Relaxed surfaces of ZrCu2P2 (P-3m1)

Miller indices refer to the conventional cell with roughly a = 3.8 Å, c = 6.2 Å. A slab's termination, or an adsorbate's site, needn't be the most stable one. Unless it was free, the lattice is the bulk crystal's, which may come from another functional.

A (01-11) slab (6 Cu, 6 P and 3 Zr atoms), relaxed in RPBE:
15
Lattice="3.8486 0 0 -1.9243 7.0612 0 0 0 22.6846" pbc="T T F"
P 0 5.297 8.045
Cu 1.924 4.129 8.062
P 1.923 1.839 8.538
Zr 1.925 7.034 8.622
Cu -0.001 2.931 9.267
Cu 0.001 5.583 10.408
P 1.925 6.732 11.158
Zr 1.924 1.573 11.342
P -0.001 3.476 11.527
Cu 1.923 4.624 12.276
Cu 0.001 0.215 13.418
P 1.925 1.307 14.146
Zr -0.001 3.173 14.062
P 1.924 4.91 14.639
Cu 0 6.079 14.623

A (01-11) slab with H added as an adsorbate (12 Cu, 1 H, 12 P and 6 Zr atoms), relaxed in RPBE with the first 18 atoms held:
31
Lattice="1.9243 7.0612 0 -7.6972 0 0 0 0 22.6846" pbc="T T F"
Cu -5.773 4.129 6.812
Cu -1.925 4.129 6.812
P -3.849 5.297 6.795
P 0 5.297 6.795
P -5.774 1.839 7.288
P -1.925 1.839 7.288
Zr -5.772 7.034 7.372
Zr -1.923 7.034 7.372
Cu -3.85 2.931 8.017
Cu -0.001 2.931 8.017
Cu -3.847 5.583 9.158
Cu 0.001 5.583 9.158
P -5.772 6.732 9.908
P -1.923 6.732 9.908
Zr -5.773 1.573 10.092
Zr -1.924 1.573 10.092
P -3.849 3.476 10.277
P -0.001 3.476 10.277
Cu -5.789 4.608 11.034
Cu -1.91 4.606 11.035
Cu -3.851 0.18 12.16
Cu 0.002 0.211 12.183
Zr -3.85 3.167 12.827
P -5.748 1.304 12.858
P -1.952 1.301 12.857
Zr 0 3.181 12.992
P -5.763 4.948 13.387
P -1.936 4.942 13.392
Cu -3.85 6.105 13.416
Cu 0 6.103 13.41
H -0.004 2.457 14.729

A (01-11) slab with H added as an adsorbate (12 Cu, 1 H, 12 P and 6 Zr atoms), relaxed in RPBE with the first 18 atoms held:
31
Lattice="1.9243 7.0612 0 -7.6972 0 0 0 0 22.6846" pbc="T T F"
Cu -5.773 4.129 6.812
Cu -1.925 4.129 6.812
P -3.849 5.297 6.795
P 0 5.297 6.795
P -5.774 1.839 7.288
P -1.925 1.839 7.288
Zr -5.772 7.034 7.372
Zr -1.923 7.034 7.372
Cu -3.85 2.931 8.017
Cu -0.001 2.931 8.017
Cu -3.847 5.583 9.158
Cu 0.001 5.583 9.158
P -5.772 6.732 9.908
P -1.923 6.732 9.908
Zr -5.773 1.573 10.092
Zr -1.924 1.573 10.092
P -3.849 3.476 10.277
P -0.001 3.476 10.277
Cu -1.925 4.604 10.863
Cu -5.773 4.638 11.05
Cu -3.848 0.189 12.173
Cu -0.006 0.186 12.164
Zr -3.883 3.097 12.792
Zr 0.034 3.094 12.792
P -5.777 1.265 12.905
P -1.925 1.276 12.887
Cu -0.007 6.006 13.246
Cu -3.845 6.003 13.251
P -5.776 4.849 13.433
P -1.925 4.839 13.665
H -1.919 5.083 15.086

A (01-11) slab with H added as an adsorbate (12 Cu, 1 H, 12 P and 6 Zr atoms), relaxed in RPBE with the first 18 atoms held:
31
Lattice="1.9243 7.0612 0 -7.6972 0 0 0 0 22.6846" pbc="T T F"
Cu -5.773 4.129 6.812
Cu -1.925 4.129 6.812
P -3.849 5.297 6.795
P 0 5.297 6.795
P -5.774 1.839 7.288
P -1.925 1.839 7.288
Zr -5.772 7.034 7.372
Zr -1.923 7.034 7.372
Cu -3.85 2.931 8.017
Cu -0.001 2.931 8.017
Cu -3.847 5.583 9.158
Cu 0.001 5.583 9.158
P -5.772 6.732 9.908
P -1.923 6.732 9.908
Zr -5.773 1.573 10.092
Zr -1.924 1.573 10.092
P -3.849 3.476 10.277
P -0.001 3.476 10.277
Cu -1.924 4.624 11.004
Cu -5.768 4.622 11.061
Cu 0.035 0.189 12.132
Cu -3.763 0.128 12.17
Zr -3.782 3.155 12.799
Zr -0.032 3.18 12.813
P -1.888 1.279 12.93
P -5.735 1.273 13.032
P -5.728 4.835 13.442
P -1.887 4.921 13.376
Cu -3.832 6.056 13.381
Cu 0.08 6.057 13.424
H -6.683 1.817 14.107

A (01-11) slab with CH3 added as an adsorbate (1 C, 12 Cu, 3 H, 12 P and 6 Zr atoms), relaxed in RPBE with the first 18 atoms held:
34
Lattice="1.9243 7.0612 0 -7.6972 0 0 0 0 22.6846" pbc="T T F"
Cu -5.773 4.129 6.812
Cu -1.925 4.129 6.812
P -3.849 5.297 6.795
P 0 5.297 6.795
P -5.774 1.839 7.288
P -1.925 1.839 7.288
Zr -5.772 7.034 7.372
Zr -1.923 7.034 7.372
Cu -3.85 2.931 8.017
Cu -0.001 2.931 8.017
Cu -3.847 5.583 9.158
Cu 0.001 5.583 9.158
P -5.772 6.732 9.908
P -1.923 6.732 9.908
Zr -5.773 1.573 10.092
Zr -1.924 1.573 10.092
P -3.849 3.476 10.277
P -0.001 3.476 10.277
Cu -5.745 4.587 11.046
Cu -1.952 4.592 11.045
Cu -3.851 0.224 12.177
Cu -0.002 0.171 12.156
Zr -0.002 3.178 12.825
P -5.808 1.293 12.853
P -1.894 1.301 12.85
Zr -3.848 3.141 13.144
P -5.792 4.948 13.386
P -1.91 4.953 13.382
Cu -3.85 6.088 13.404
Cu -0.003 6.109 13.418
C -3.863 2.554 15.371
H -3.806 1.469 15.544
H -4.782 2.924 15.853
H -3.006 3.022 15.88

A (01-11) slab with CH3 added as an adsorbate (1 C, 12 Cu, 3 H, 12 P and 6 Zr atoms), relaxed in RPBE with the first 18 atoms held:
34
Lattice="1.9243 7.0612 0 -7.6972 0 0 0 0 22.6846" pbc="T T F"
Cu -5.773 4.129 6.812
Cu -1.925 4.129 6.812
P -3.849 5.297 6.795
P 0 5.297 6.795
P -5.774 1.839 7.288
P -1.925 1.839 7.288
Zr -5.772 7.034 7.372
Zr -1.923 7.034 7.372
Cu -3.85 2.931 8.017
Cu -0.001 2.931 8.017
Cu -3.847 5.583 9.158
Cu 0.001 5.583 9.158
P -5.772 6.732 9.908
P -1.923 6.732 9.908
Zr -5.773 1.573 10.092
Zr -1.924 1.573 10.092
P -3.849 3.476 10.277
P -0.001 3.476 10.277
Cu -1.925 4.618 10.923
Cu -5.773 4.627 11.04
Cu -3.852 0.216 12.147
Cu -0.002 0.149 12.182
Zr -3.864 3.108 12.801
Zr 0.017 3.086 12.797
P -5.776 1.262 12.908
P -1.923 1.253 12.878
Cu -3.8 5.98 13.226
Cu -0.054 5.967 13.2
P -5.776 4.864 13.413
P -1.926 4.792 13.794
C -1.909 5.059 15.681
H -1.855 6.131 15.912
H -2.826 4.643 16.118
H -1.035 4.555 16.115
